Relaxed structures: amorphous Ge37As28Sb5Te30

A learned potential made each cell by melting and quenching, and DFT then relaxed it at 0 K.

A cell of the glass, with its volume free (As27Ge36Sb5Te29), relaxed in r2SCAN+rVV10:
97
Lattice="14.0305 0 0 0 14.0305 0 0 0 14.0305" pbc="T T T"
Te 6.938 4.649 0.186
Ge 8.619 7.497 0.402
As 2.551 4.002 0.535
Te 9.596 10.024 0.846
Te 5.948 8.498 1.369
Ge 12.811 5.62 1.546
As 4.819 1.135 1.56
Ge 8.584 3.069 1.633
As 3.178 6.053 1.661
Ge 1.853 12.285 1.673
Te 9.178 13.809 1.66
Ge 5.476 12.741 1.957
As 3.792 10.895 2.243
As 1.155 0.517 2.345
Te 13.916 10.644 2.365
Te 12.539 3.243 2.453
Sb 5.726 5.816 2.464
As 6.453 2.295 2.977
Ge 9.451 7.19 2.968
As 7.609 12.352 3.148
Ge 3.276 1.141 3.467
Sb 12.219 13.259 3.61
Te 12.15 7.158 3.653
Te 8.747 4.721 3.841
As 2.913 3.48 4.074
Ge 6.779 0.293 4.367
As 1.434 7.415 4.423
Ge 1.183 9.866 4.547
Ge 11.422 4.398 4.649
As 3.565 10.635 4.685
Sb 4.051 7.928 4.804
Te 8.376 8.783 4.846
Te 10.676 1.402 4.879
Ge 5.298 3.803 4.911
As 4.475 13.784 5.144
Te 0.559 13.437 5.155
Te 11.295 11.32 5.632
Ge 7.602 6.446 6.046
Ge 1.706 3.142 6.237
Ge 7.834 1.064 6.45
Ge 13.82 10.744 6.498
Te 13.612 4.614 6.609
Ge 0.75 6.931 6.749
Te 5.237 1.787 6.969
Ge 10.589 8.611 7.027
Te 6.917 11.392 7.112
Ge 0.396 1.116 7.156
Ge 11.887 1.139 7.164
Te 9.889 6.1 7.39
As 8.681 3.16 7.456
Ge 3.957 7.945 7.501
As 13.316 8.623 7.761
Ge 11.025 12.966 7.899
Ge 8.533 13.273 7.939
Te 3.333 4.174 8.076
As 3.072 10.121 8.263
Te 6.378 7.483 8.451
As 2.317 6.518 8.606
As 10.742 2.599 8.763
Ge 0.207 11.774 8.775
Te 2.243 13.583 8.758
As 6.806 3.444 8.97
As 10.687 9.812 9.335
Ge 6.556 10.013 9.297
As 0.95 9.497 9.511
As 6.224 1.272 9.968
As 4.619 12.658 10.038
Ge 12.473 13.107 10.042
Te 12.204 5.775 10.053
As 8.163 13.847 10.313
Te 0.409 3.057 10.359
As 4.319 10.25 10.397
Ge 8.624 9.941 10.721
Ge 10.285 1.175 10.768
Ge 11.071 7.976 10.928
Ge 0.495 0.442 11.01
Te 8.518 7.384 11.437
Te 8.953 3.382 11.709
Te 4.604 6.308 11.692
Sb 3.359 3.812 11.927
Sb 0.493 7.161 11.906
Ge 11.181 4.601 12.186
Te 12.15 11.6 12.196
Ge 4.243 13.306 12.349
Te 5.543 1.689 12.563
Ge 9.513 11.375 12.645
Ge 13.243 3.419 12.658
As 12.295 8.257 13.083
Ge 8.305 13.58 13.08
As 1.932 12.733 13.203
Te 12.879 0.958 13.443
Te 2.089 9.205 13.378
Te 6.172 11.864 13.517
Ge 0.523 5.209 13.824
As 1.482 1.044 13.88
Ge 3.935 7.53 13.932
As 11.047 6.31 13.971

A cell of the glass, with its volume free (As29Ge38Sb5Te31), relaxed in r2SCAN+rVV10:
103
Lattice="14.2974 0 0 0 14.2974 0 0 0 14.2974" pbc="T T T"
As 3.925 8.907 0.197
Ge 10.765 2.208 0.461
Te 6.563 2.751 0.638
Ge 8.533 1.086 0.829
Te 2.301 1.098 0.879
Te 3.802 4.858 0.907
Te 10.915 12.03 0.874
Ge 10.895 4.641 1.075
As 7.26 11.973 1.306
Te 4.696 12.613 1.312
Ge 12.944 13.637 1.28
Ge 14.124 5.17 1.435
Ge 5.735 7.848 1.605
Ge 1.675 3.49 1.829
Ge 13.414 8.482 1.944
As 12.426 1.539 2.139
Sb 8.586 5.515 2.091
As 1.176 7.144 2.146
As 0.385 12.506 2.723
Te 7.947 13.936 2.97
As 12.386 4.624 3.082
Ge 4.991 5.897 3.058
Ge 13.266 10.573 3.273
Te 9.745 7.75 3.41
As 10.892 11.241 3.364
Ge 12.22 7.007 3.501
Te 6.761 9.392 3.462
Te 2.854 10.2 3.656
Sb 10.472 1.313 4.048
Ge 4.281 1.687 4.034
Ge 3.872 12.743 3.985
Te 2.03 3.169 4.389
As 5.745 3.91 4.45
Ge 11.598 13.27 4.649
As 13.963 13.989 4.551
As 3.517 6.667 4.892
Ge 4.64 8.897 5.029
As 8.078 4.339 5.22
Te 6.187 12.147 5.315
Te 13.768 7.256 5.645
Ge 13.41 9.832 5.628
Te 12.069 2.703 5.94
As 7.15 6.451 6.119
As 4.947 5.278 6.4
As 9.533 9.111 6.451
Te 3.908 1.207 6.648
Te 8.306 0.815 6.709
Te 1.218 10.815 6.848
Ge 0.77 13.555 6.786
As 10.703 12.686 6.855
Ge 11.489 10.406 7.101
As 10.535 7.021 7.262
Ge 5.501 9.645 7.328
Ge 5.957 13.955 7.336
Ge 7.68 3.21 7.424
As 13.915 4.665 7.789
As 1.856 5.632 7.874
Ge 8.44 6.268 8.249
Ge 7.899 9.57 8.265
Te 12.712 13.536 8.271
Ge 11.527 1.743 8.401
Te 4.488 7.551 8.652
As 9.558 4.123 8.751
Te 4.222 11.47 8.817
Ge 5.635 3.181 8.929
Ge 2.998 3.184 8.978
Te 8.281 11.956 9.115
Te 14.131 2.359 9.233
Ge 12.456 9.859 9.327
Ge 0.673 10.041 9.432
Ge 11.567 7.564 9.494
Ge 6.026 0.792 9.715
Ge 13.381 5.838 9.884
As 7.655 7.764 10.027
As 1.472 6.666 10.05
As 0.878 12.4 10.32
Ge 3.183 9.13 10.431
Ge 6.09 12.315 10.599
Te 3.648 0.913 10.806
Te 8.461 1.017 10.886
Te 6.193 4.584 11.089
As 9.818 7.254 11.201
Sb 8.862 3.784 11.299
Te 11.242 11.258 11.278
Ge 13.185 3.776 11.394
Te 2.72 4.654 11.427
Sb 11.471 1.683 12.214
Ge 13.588 12.191 12.172
As 4.921 8.275 12.359
Te 6.593 10.271 12.422
Te 2.565 12.005 12.369
Ge 1.409 1.162 12.612
Te 0.19 8.636 12.556
As 0.827 3.624 12.872
Sb 9.998 9.182 13.044
As 13.451 0.107 13.26
Te 7.754 13.497 13.405
As 12.549 5.596 13.766
As 0.637 10.919 13.824
Ge 5.105 0.624 13.897
Ge 12.349 8.07 14.045
As 2.327 7.008 14.247
Te 7.532 6.977 14.176

A cell of the glass, with its volume free (As27Ge36Sb5Te29), relaxed in r2SCAN+rVV10:
97
Lattice="14.0875 0 0 0 14.0875 0 0 0 14.0875" pbc="T T T"
Te 5.524 0.827 0.029
As 11.984 8.842 0.166
As 2.646 9.641 0.152
Te 6.74 4.598 0.533
Ge 10.689 4.904 0.61
As 6.24 8.919 0.716
Ge 0.681 6.355 0.881
As 3.683 11.637 1.313
Te 1.644 0.972 1.438
Ge 7.9 12.082 1.39
Ge 11.643 12.506 1.433
As 13.973 11.65 1.745
Ge 2.32 3.493 1.835
As 8.323 7.95 1.782
As 9.926 10.738 1.784
Te 8.345 0.499 2.042
As 1.456 8.429 2.012
As 13.257 9.36 2.231
As 4.828 7.751 2.408
Ge 6.756 6.206 2.564
Ge 5.787 11.331 2.648
Te 11.003 6.439 2.822
Te 4.685 2.988 2.868
Ge 10.741 0.106 3.007
Te 11.925 2.386 3.226
Te 0.611 4.939 3.155
Ge 0.642 0.182 3.841
As 6.148 9.206 3.968
As 5.177 13.309 4.119
As 2.483 10.426 4.165
Sb 9.252 11.117 4.332
As 2.744 12.865 4.51
Te 7.624 2.625 4.843
Ge 6.806 5.16 4.831
Ge 10.31 5.497 5.131
Ge 10.227 3.043 5.155
As 10.838 13.124 5.19
Ge 3.874 3.274 5.309
Te 10.963 9.174 5.401
As 4.444 5.654 5.49
Ge 0.382 9.758 5.474
Te 1.342 2.358 5.598
Ge 4.421 9.812 5.58
As 8.382 6.571 6.198
As 8.685 13.611 6.334
Sb 5.442 12.11 6.501
Te 12.345 5.844 6.687
Te 0.016 12.084 6.875
Ge 2.751 12.634 6.983
Te 5.087 1.89 7.144
As 11.251 2.079 7.229
Ge 11.677 10.796 7.347
Ge 2.644 0.946 7.502
Te 1.308 8.177 7.465
Ge 3.879 8.389 7.58
As 7.781 10.01 7.726
Te 4.842 5.971 8.044
Ge 9.395 11.86 7.963
As 9.121 1.182 8.157
Sb 8.422 4.739 8.209
Ge 9.557 8.237 8.205
As 11.119 4.277 8.426
Sb 12.208 8.763 8.957
Ge 1.49 1.587 9.592
Te 0.809 4.087 9.588
Ge 6.578 10.678 9.726
Ge 4.444 9.413 9.778
Te 5.954 13.382 9.776
As 9.901 13.491 9.784
Te 13.42 0.183 9.877
Te 2.416 11.038 10.132
Te 8.839 6.618 10.227
Te 6.084 2.862 10.602
Te 12.061 10.775 10.871
Te 4.666 7.28 11.303
Ge 3.759 12.95 11.323
Te 10.524 3.011 11.362
Ge 8.042 13.837 11.447
Ge 13.047 3.959 11.466
As 12.574 6.395 11.484
Te 0.868 7.602 11.607
As 2.571 0.974 11.719
Te 8.161 9.869 11.712
Ge 4.228 2.677 12.526
Ge 7.724 1.995 12.585
Ge 13.605 9.625 12.622
Sb 13.925 0.32 12.704
Ge 6.839 7.703 12.765
Ge 7.388 12.031 13.063
Te 11.136 13.429 13.172
Ge 4.957 12.399 13.388
As 13.621 2.853 13.559
As 0.991 11.352 13.573
Te 2.654 5.047 13.83
Ge 11.095 2.318 13.941
Ge 12.483 6.438 13.931
Ge 8.682 6.317 13.962

A cell of the glass, with its volume free (As29Ge38Sb5Te31), relaxed in r2SCAN+rVV10:
103
Lattice="14.4728 0 0 0 14.4728 0 0 0 14.4728" pbc="T T T"
Ge 4.023 0.032 0.01
As 13.619 9.961 0.015
Ge 6.301 8.11 0.082
As 8.673 7.335 0.418
Ge 8.553 11.003 0.428
Ge 1.239 6.634 0.887
Ge 13.766 12.266 1.032
Te 1.899 12.582 1.255
Te 5.737 12.879 1.313
As 4.291 2.131 1.393
Te 10.225 12.649 1.624
As 7.261 3.263 1.699
Te 13.339 5.936 1.794
As 1.916 2.453 1.898
As 5.188 9.305 1.909
Ge 8.427 1.117 1.983
As 4.911 5.25 2.033
Ge 2.47 4.891 2.114
Te 1.749 8.783 2.295
As 7.386 10.266 2.531
Te 10.973 1.874 2.571
Ge 8.711 8.196 2.748
Ge 10.698 4.591 3.182
Te 11.247 8.72 3.231
Ge 5.258 7.299 3.338
Ge 6.695 14.272 3.311
Ge 12.903 12.42 3.413
Ge 4.987 1.511 3.649
As 8.092 4.4 3.741
As 1.189 0.05 3.814
Ge 12.261 0.251 4.278
Ge 13.813 6.604 4.38
As 7.511 6.783 4.375
Te 4.032 11.333 4.445
Ge 8.763 11.517 4.402
As 0.589 12.22 4.591
Te 1.894 5.305 4.708
Ge 11.269 10.941 4.721
As 14.16 1.737 4.802
Sb 5.918 3.515 5.139
Ge 3.582 7.397 5.186
Te 3.162 0.803 5.394
Te 12.068 4.911 5.415
As 7.398 13.334 5.486
As 2.355 9.505 5.77
Te 7.756 9.646 6.067
Ge 5.875 11.466 6.182
Ge 0.158 8.17 6.336
Te 10.871 14.179 6.426
As 12.84 9.957 6.522
Sb 7.509 1.951 7.041
As 0.051 11.704 7.019
Te 0.217 1.28 7.345
Te 4.917 7.113 7.428
Ge 13.167 13.655 7.582
Te 9.73 7.352 7.948
Ge 3.463 9.2 7.994
Te 5.179 0.886 8.246
Te 11.409 3.256 8.177
As 7 4.289 8.281
Ge 11.168 9.521 8.506
Te 4.804 11.352 8.624
Te 2.605 3.982 8.722
Te 14.333 7.165 8.817
Te 9.76 11.924 9.041
Ge 5.016 3.25 9.369
Ge 10.365 5.346 9.529
Ge 1.876 8.5 9.842
Te 8.529 0.233 9.884
Ge 10.868 1.302 9.862
As 12.664 14.036 10.029
Ge 8.296 4.312 10.352
Ge 7.545 9.021 10.572
Te 0.269 1.01 10.735
Ge 11.951 8.757 10.772
Te 1.149 10.856 10.839
As 1.696 4.963 10.988
Te 6.758 6.41 10.981
Ge 13.401 3.871 11.154
Te 11.667 6.244 11.667
As 2.863 7.071 11.666
Ge 9.784 11.872 11.678
Ge 4.92 3.131 11.868
As 9.762 9.409 11.865
Ge 8.41 2.344 12.068
Ge 13.346 10.404 12.071
Ge 12.177 12.616 12.088
Te 11.228 2.383 12.164
Te 5.712 0.758 12.372
Te 5.86 9.772 12.588
As 2.832 3.858 12.898
Ge 6.23 4.899 13.095
As 0.843 7.393 13.053
As 7.831 12.557 13.107
As 0.907 14.345 13.158
Te 13.703 3.819 13.899
As 13 14.084 13.943
Ge 1.279 2.253 13.978
Sb 9.363 0.077 14.149
Sb 8.597 4.255 14.132
Sb 1.78 9.889 14.1
As 4.645 6.315 14.297
As 10.152 9.238 14.258

A cell of the glass, with its volume free (As27Ge36Sb5Te29), relaxed in r2SCAN+rVV10:
97
Lattice="14.0027 0 0 0 14.0027 0 0 0 14.0027" pbc="T T T"
Te 5.732 6.935 0.079
As 1.956 12.812 0.123
As 11.6 9.42 0.171
Te 2.088 8.757 0.322
Ge 1.598 6.268 1.148
As 8.793 13.057 1.104
As 12.541 11.529 1.21
Te 11.261 1.211 1.382
Sb 7.554 2.896 1.405
Sb 12.992 5.801 1.366
Ge 7.827 10.8 1.433
Te 5.228 11.033 1.388
Sb 9.518 8.607 1.711
Ge 13.836 1.968 1.822
Ge 3.963 8.871 2.515
Te 1.339 13.865 2.514
Ge 7.549 0.502 2.634
Ge 2.975 3.505 2.564
Ge 0.116 10.45 2.814
Te 5.626 4.12 3.12
Te 5.038 0.064 3.391
Ge 13.697 4.058 3.378
As 13.159 8.221 3.517
Te 2.549 6.041 3.563
As 2.489 10.679 3.705
Te 10.934 3.828 3.891
As 10.891 9.055 3.979
Ge 6.208 8.383 4.11
Ge 11.382 1.116 4.167
Te 7.981 6.275 4.308
Ge 10.509 11.594 4.638
Te 8.835 0.344 4.872
Ge 5.241 2.18 4.978
Te 7.779 10.432 4.994
Te 13.299 11.826 4.964
Ge 1.784 0.864 5.258
Ge 9.975 7.372 5.602
As 3.006 2.984 5.696
Ge 13.752 9.252 5.67
As 2.196 9.457 5.851
Ge 5.223 12.162 5.942
Ge 11.267 5.227 6.17
Te 13.914 5.482 6.289
Te 13.545 1.63 6.37
As 7.101 2.001 6.648
Ge 5.686 8.335 6.581
As 2.966 13.14 6.738
Ge 8.251 8.618 6.982
Ge 10.906 11.652 7.283
As 1.467 11.314 7.391
As 6.772 13.661 7.422
Te 4.363 6.237 7.455
As 12.353 8.597 7.552
Te 10.728 0.288 7.872
As 9.995 3.901 7.928
As 5.258 10.36 7.921
Ge 3.327 2.703 8.136
Ge 13.912 6.939 8.492
As 8.728 5.857 8.741
Te 8.79 10.691 8.692
Ge 3.298 0.35 8.814
As 5.758 2.753 8.78
Ge 13.608 2.381 8.903
Ge 3.03 10.182 8.901
As 12.536 10.488 9.076
Ge 1.94 8.015 9.526
As 5.639 0.362 9.55
As 11.693 3.835 9.722
Te 1.688 3.828 9.814
Ge 5.171 6.283 9.946
Te 13.403 13.77 9.858
Te 6.37 8.628 10.169
Te 9.095 0.509 10.284
Ge 10.483 6.992 10.265
Ge 10.589 9.526 10.311
Sb 7.142 4.441 10.486
Ge 12.903 6.383 10.687
Ge 1.912 13.678 10.725
Te 3.052 11.361 11.235
Ge 10.728 2.265 11.344
As 3.071 6.589 11.251
Te 0.053 8.847 11.255
Te 6.672 12.053 11.732
As 10.459 10.838 12.442
Sb 12.207 0.055 12.488
Ge 7.517 7.916 12.456
As 4.1 8.452 12.609
Te 9.657 6.39 12.701
As 2.381 0.882 12.813
Ge 7.842 0.112 12.959
Te 13.138 4.217 12.951
As 8.119 10.324 13.011
As 13.852 11.939 13.18
Ge 0.131 1.752 13.375
Te 5.744 1.718 13.62
Ge 10.479 3.499 13.567
Te 2.888 4.367 13.957

A cell of the glass, with its volume free (As29Ge38Sb5Te31), relaxed in r2SCAN+rVV10:
103
Lattice="14.3993 0 0 0 14.3993 0 0 0 14.3993" pbc="T T T"
As 1.887 3.139 0.196
Ge 13.011 11.557 0.298
Ge 7.805 10.764 0.445
As 14.295 5.908 0.77
As 5.386 4.013 0.92
As 7.751 4.647 0.875
Ge 9.264 7.249 0.993
As 12.061 4.995 1.522
Te 9.373 0.048 1.649
Sb 12.403 2.348 1.835
Te 3.257 14.369 1.835
As 1.592 4.723 2.077
Te 5.852 7.757 2.105
Ge 4.786 10.12 2.158
Te 2.171 10.193 2.217
Ge 5.836 13.457 2.342
Te 13.964 7.953 2.422
As 10.413 8.985 2.411
As 12.471 11.612 2.738
As 8.458 10.448 2.813
Ge 10.078 12.327 2.99
Ge 4.714 2.969 3.123
Ge 8.683 5.191 3.273
Ge 14.378 3.4 3.378
Ge 12.229 6.397 3.573
Ge 2.841 12.336 3.624
Te 13.631 13.833 3.591
Te 6.639 1.218 3.929
As 5.183 11.67 4.069
Te 10.003 2.87 4.213
Te 6.158 4.898 4.484
Ge 4.738 7.265 4.531
As 10.284 7.611 4.458
Te 1.515 1.806 4.725
Ge 0.42 9.645 4.919
As 13.616 5.071 5.067
Ge 0.796 12.278 5.143
Te 6.839 8.609 5.488
Te 9.853 12.826 5.53
Ge 12.263 11.756 5.926
Ge 11.747 3.782 5.955
Te 12.203 8.967 6.249
Sb 2.506 3.92 6.318
Sb 6.483 2.438 6.574
Te 2.311 9.254 6.766
Te 4.166 12.74 7.11
As 3.973 1.921 7.229
As 1.592 13.341 7.279
Te 12.898 1.967 7.448
Te 10.255 5.375 7.395
Te 7.435 0.033 7.89
Ge 6.432 8.315 7.97
Ge 0.616 3.376 8.218
Ge 1.29 11.123 8.335
As 8.252 11.087 8.395
Te 5.157 6.072 8.451
Te 12.326 12.628 8.507
As 14.376 5.659 8.861
Ge 13.424 10.043 8.882
As 8.633 8.725 9.041
Ge 9.368 2.022 9.116
Ge 5.152 14.154 9.214
Ge 11.991 5.401 9.335
As 5.116 9.789 9.486
Ge 4.212 2.119 9.751
Ge 10.086 12.044 9.759
Te 1.489 1.946 10.199
As 7.3 3.037 10.266
As 7.317 10.25 10.539
Ge 4.674 7.582 10.569
Te 11.402 7.578 10.581
As 9.483 14.313 10.646
Te 1.995 8.07 10.665
Sb 8.049 5.527 10.83
Te 11.485 3.325 10.852
Te 2.292 11.819 10.867
Ge 0.596 5.882 11.311
As 13.323 10.871 11.313
As 5.68 12.84 11.305
Ge 14.312 13.32 11.26
As 10.874 10.618 11.618
As 4.418 4.289 11.755
As 3.578 13.984 12.053
Ge 7.576 14.127 12.248
Te 11.52 0.2 12.318
Ge 7.276 2.158 12.557
Ge 9.894 4.618 12.562
Ge 13.073 7.081 12.58
Sb 5.913 6.352 12.699
Ge 2.355 4.958 12.918
Ge 2.09 9.4 13.132
As 13.84 9.445 13.281
As 4.988 2.499 13.426
Te 8.552 8.778 13.364
Ge 10.989 12.284 13.381
Te 13.82 2.886 13.74
Ge 11.108 6.262 13.994
Te 0.179 13.606 13.967
As 9.04 2.891 14.118
Te 5.271 10.945 14.112
Ge 2.852 12.63 14.15
Ge 8.735 12.881 14.076
Te 2.863 7.083 14.388
